Relaxed point defects in Y5Hf3N8 (R-3m)

Each is one defect in a periodic cell, named by the atoms that it adds and removes. Nearby atoms may have rearranged, and its site needn't be the most stable one. Unless it was free, the lattice is the bulk crystal's, which may come from another functional.

One N vacancy (Hf12N31Y20), relaxed in r2SCAN:
63
Lattice="-6.6771 -3.8551 5.4992 0 7.7101 5.4992 -6.6771 3.8551 -5.4992" pbc="T T T"
Y -3.337 1.927 -2.747
N -11.629 0.996 -1.277
N -8.409 1.003 -1.27
N -4.945 1.003 -1.27
N -1.725 0.996 -1.277
N -10.013 3.781 -1.27
N -3.341 3.781 -1.27
N -8.281 6.781 -1.27
N -5.073 6.781 -1.27
N -6.677 9.573 -1.277
Y -6.677 0.005 0
Y 0 0 -0.001
Y -10.011 5.78 0
Y -3.343 5.78 0
Hf -8.443 2.836 0.053
Hf -4.912 2.836 0.053
Hf -6.677 5.894 0.053
N -10.004 1.934 1.25
N -3.35 1.934 1.25
N -6.677 7.697 1.25
N -6.677 2.007 1.255
N -8.278 4.779 1.255
N -5.076 4.779 1.255
Y -11.638 0.991 2.699
Y -1.716 0.991 2.699
Y -6.677 3.855 2.732
Y -6.677 9.583 2.699
Y -3.34 -1.928 2.752
Y -8.335 0.953 2.769
Y -5.019 0.953 2.769
Y -10.02 3.87 2.769
Y -3.335 3.87 2.769
Y 0 3.857 2.752
Y -8.362 6.742 2.769
Y -4.993 6.742 2.769
N -8.284 2.927 4.224
N -5.07 2.927 4.224
N -6.677 5.711 4.224
N -6.677 -0.004 4.252
N -10.019 5.784 4.252
N -3.335 5.784 4.252
Hf -8.322 -0.954 5.492
Hf -5.033 -0.954 5.492
Hf -6.677 1.935 5.498
Hf -11.664 4.835 5.492
Hf -8.34 4.815 5.498
Hf -5.014 4.815 5.498
Hf -1.69 4.835 5.492
Hf -10.019 7.684 5.492
Hf -3.335 7.684 5.492
N -6.677 3.855 6.744
N -6.677 -1.857 6.777
N -8.283 0.932 6.773
N -5.071 0.932 6.773
N -10.011 3.926 6.773
N -3.343 3.926 6.773
N -11.624 6.711 6.777
N -8.405 6.707 6.773
N -4.949 6.707 6.773
N -1.73 6.711 6.777
Y -8.345 2.892 8.244
Y -5.009 2.892 8.244
Y -6.677 5.781 8.244
